Relaxed surfaces of Zn2SbAs (P212121)

Miller indices refer to the conventional cell with roughly a = 5.9 Å, b = 7.5 Å, c = 7.8 Å. A slab's termination, or an adsorbate's site, needn't be the most stable one. Unless it was free, the lattice is the bulk crystal's, which may come from another functional.

A (001) slab (8 As, 8 Sb and 16 Zn atoms), relaxed in r2SCAN+rVV10:
32
Lattice="5.9224 0 0 0 7.4565 0 0 0 28.0673" pbc="T T F"
Sb 5.194 4.08 7.128
As 3.778 0.571 7.311
Zn 5.654 6.502 7.793
Zn 3.018 2.691 8.077
Sb 2.094 6.859 8.949
As 0.799 3.116 9.064
Zn 3.634 4.818 9.234
Zn 5.374 1.072 9.324
Zn 2.801 0.769 11.044
Zn 0.43 4.645 10.999
As 5.097 6.838 11.249
Sb 3.86 3.168 11.298
Sb 0.86 0.565 12.882
As 2.177 4.362 12.911
Zn 5.863 2.997 13.059
Zn 3.299 6.604 13.112
Zn 2.624 2.876 14.955
Zn 0.059 6.726 15.009
As 3.745 0.634 15.157
Sb 5.063 4.293 15.186
As 0.826 3.11 16.818
Sb 2.063 6.896 16.77
Zn 3.122 4.497 17.024
Zn 5.492 0.917 17.069
Zn 0.549 4.8 18.743
Zn 2.289 1.09 18.834
As 5.123 6.844 19.003
Sb 3.829 3.131 19.118
Zn 2.904 6.42 19.991
Zn 0.268 2.774 20.274
As 2.144 4.3 20.757
Sb 0.729 0.351 20.939

A (010) slab (8 As, 8 Sb and 16 Zn atoms), relaxed in r2SCAN+rVV10:
32
Lattice="5.9224 0 0 0 7.8074 0 0 0 27.2126" pbc="T T F"
Sb 2.056 3.356 7.027
As 4.97 0.894 7.132
Zn 3.451 6.945 7.898
Zn 0.043 4.69 8.113
Sb 0.823 7.196 8.463
Zn 3.039 1.511 8.692
As 3.605 4.705 8.694
Zn 0.351 2.206 8.859
Zn 2.53 4.893 10.92
Zn 5.789 6.853 10.892
Sb 3.754 0.826 11.16
As 0.78 2.99 11.186
Sb 5.004 4.702 12.212
As 2.084 6.979 12.297
Zn 2.993 2.895 12.58
Zn 0.209 0.993 12.666
Zn 3.17 6.814 14.546
Zn 0.032 4.913 14.632
As 5.045 0.828 14.916
Sb 2.042 3.106 15.001
As 3.741 4.818 16.026
Sb 0.793 6.981 16.052
Zn 2.827 0.955 16.32
Zn 5.491 2.915 16.293
Zn 3.312 5.601 18.353
As 0.643 3.102 18.519
Zn 0.078 6.296 18.521
Sb 3.784 0.611 18.75
Zn 3.004 3.118 19.099
Zn 0.49 0.862 19.315
As 2.009 6.913 20.08
Sb 5.018 4.451 20.186

A (111) slab (12 As, 12 Sb and 24 Zn atoms), relaxed in r2SCAN+rVV10 with the first 19 atoms held:
48
Lattice="9.5223 0 0 3.6835 9.0809 0 0 0 26.1456" pbc="T T F"
Zn 8.22 4.286 11.031
Zn 9.236 1.857 11.127
Zn 3.107 4.197 11.253
As 2.165 1.753 11.659
Zn 6.729 8.448 11.741
Zn 11.138 8.295 11.925
Sb 9.735 6.009 12.276
Sb 4.096 7.716 12.479
Sb 5.939 1.132 12.842
As 7.894 2.832 13.194
As 3.988 5.267 13.388
As 7.781 7.131 13.601
Zn 6.438 4.85 13.733
Zn 11.05 4.679 14.094
Sb 2.056 2.127 14.244
Zn 4.625 8.804 14.792
Zn 4.537 1.918 15.018
Zn 9.236 8.57 15.114
Zn 8.945 1.829 15.24
As 5.841 4.229 7.557
Sb 3.839 8.352 7.988
Sb 4.026 0.88 8.129
Zn 3.884 5.597 8.066
Zn 7.709 5.539 8.29
Zn 1.528 1.436 8.446
Zn 6.317 1.996 8.577
Sb 9.601 3.62 8.743
As 11.46 5.299 9.412
As 7.737 7.706 9.464
As 7.853 0.355 9.608
Zn 10.13 7.311 9.829
Zn 5.174 7.195 10.008
Sb 5.685 4.497 10.282
Zn 4.519 1.928 10.655
Zn 3.029 5.994 15.751
As 11.698 8.473 15.836
Zn 7.44 5.842 15.856
Sb 6.006 3.647 16.388
Sb 9.892 5.316 16.467
Sb 6.02 7.795 16.725
As 4.228 0.426 17.203
Zn 2.806 2.541 17.392
As 9.908 2.872 17.383
As 3.951 4.693 17.67
Zn 7.661 2.135 17.778
Zn 9.511 7.621 17.79
Zn 4.139 7.07 18.291
Sb 11.667 8.73 18.569

A (100) slab (8 As, 8 Sb and 16 Zn atoms), relaxed in r2SCAN+rVV10:
32
Lattice="7.4565 0 0 0 7.8074 0 0 0 24.8943" pbc="T T F"
Sb 6.934 4.648 6.747
As 4.396 1.027 7.02
Zn 2.76 2.403 8.11
Zn 0.737 6.431 8.116
Zn 4.888 5.056 8.274
Zn 6.283 1.222 8.572
Sb 3.234 7.099 8.647
As 0.526 3.145 8.693
Sb 4.298 3.245 10.151
As 6.825 7.013 10.175
Zn 0.881 4.919 10.646
Zn 3.006 0.989 10.796
Zn 6.725 2.883 11.03
Zn 4.567 6.772 11.228
Sb 0.606 0.802 11.847
As 3.093 4.827 11.838
Sb 6.85 4.706 13.047
As 4.363 0.923 13.056
Zn 2.889 2.868 13.666
Zn 0.732 6.787 13.865
Zn 4.451 4.893 14.099
Zn 6.575 1.015 14.249
As 0.632 3.11 14.719
Sb 3.158 7.148 14.743
Sb 4.223 3.195 16.247
As 6.931 7.049 16.201
Zn 1.173 5.125 16.322
Zn 2.569 1.152 16.62
Zn 6.72 2.527 16.778
Zn 4.697 6.307 16.784
As 3.06 4.931 17.875
Sb 0.523 0.744 18.147
